Relaxed point defects in Co7Ga3 (C2/m)

Each is one defect in a periodic cell, named by the atoms that it adds and removes. Nearby atoms may have rearranged, and its site needn't be the most stable one. Unless it was free, the lattice is the bulk crystal's, which may come from another functional.

One interstitial Cl atom (ClCo56Ga24, net moment 86.5 μB), relaxed in r2SCAN with the lattice free:
81
Lattice="1.329 -8.1238 -4.7818 -1.329 -8.1239 4.7817 -12.2572 0 0.218" pbc="T T T"
Co -6.176 -8.132 -4.149
Co -1.397 -8.135 -3.849
Ga -2.713 -10.166 -3.368
Ga -2.698 -6.096 -3.399
Ga -8.916 -8.166 -3.186
Co -4.121 -8.139 -2.894
Co -10.337 -10.148 -2.705
Co -10.293 -6.116 -2.697
Ga 0.606 -8.116 -2.418
Ga -5.457 -10.224 -2.324
Ga -5.459 -6.074 -2.298
Co -0.682 -10.162 -1.894
Co -0.691 -6.075 -1.904
Co -6.852 -12.232 -1.782
Co -6.867 -8.028 -1.83
Co -6.857 -4.089 -1.733
Ga -2.052 -12.215 -1.421
Ga -2.055 -8.129 -1.409
Ga -2.021 -3.974 -1.418
Ga -8.289 -10.217 -1.255
Ga -8.281 -6.084 -1.199
Co -3.351 -14.3 -0.958
Co -3.28 -5.934 -0.971
Co -3.392 -10.198 -0.923
Co -3.435 -2.005 -0.948
Co -9.638 -8.162 -0.789
Co -9.636 -12.214 -0.74
Co -9.579 -4.048 -0.742
Co -4.391 -7.839 -0.588
Co -4.61 -12.334 -0.494
Co -4.764 -4.04 -0.439
Co -10.932 -14.244 -0.28
Co -10.941 -10.168 -0.282
Co -10.954 -6.077 -0.293
Co -10.907 -2.028 -0.279
Co -0.013 -12.207 -0.015
Co -0.013 -8.123 -0.015
Co -0.013 -4.047 -0.015
Co -6.141 -14.221 0.094
Co -6.142 -10.816 0.094
Cl -6.142 -8.734 0.094
Co -6.142 -5.946 0.094
Co -6.142 -2.035 0.094
Co -1.351 -14.244 0.468
Co -1.342 -10.168 0.47
Co -1.329 -6.077 0.481
Co -1.376 -2.028 0.468
Co -7.519 -4.04 0.627
Co -7.673 -12.334 0.682
Co -7.892 -7.839 0.776
Co -2.647 -12.214 0.928
Co -2.704 -4.048 0.931
Co -2.645 -8.162 0.977
Co -8.932 -14.3 1.147
Co -8.891 -10.198 1.111
Co -8.848 -2.005 1.136
Co -9.003 -5.934 1.159
Ga -3.994 -10.217 1.444
Ga -4.002 -6.084 1.387
Ga -10.231 -12.215 1.609
Ga -10.228 -8.129 1.597
Ga -10.262 -3.974 1.606
Co -5.426 -4.089 1.921
Co -5.431 -12.232 1.971
Co -5.416 -8.029 2.018
Co -11.601 -10.162 2.082
Co -11.592 -6.075 2.092
Ga -0.7 -4.071 2.371
Ga -6.826 -10.224 2.512
Ga -6.824 -6.074 2.486
Ga -12.912 -12.195 2.599
Ga -12.889 -8.117 2.607
Co -1.946 -10.148 2.893
Co -1.99 -6.116 2.885
Co -8.162 -8.139 3.083
Ga -3.367 -8.166 3.375
Ga -9.57 -10.166 3.556
Ga -9.585 -6.096 3.588
Co -10.886 -8.135 4.037
Co -6.107 -8.132 4.337
Co -1.342 -8.136 4.767
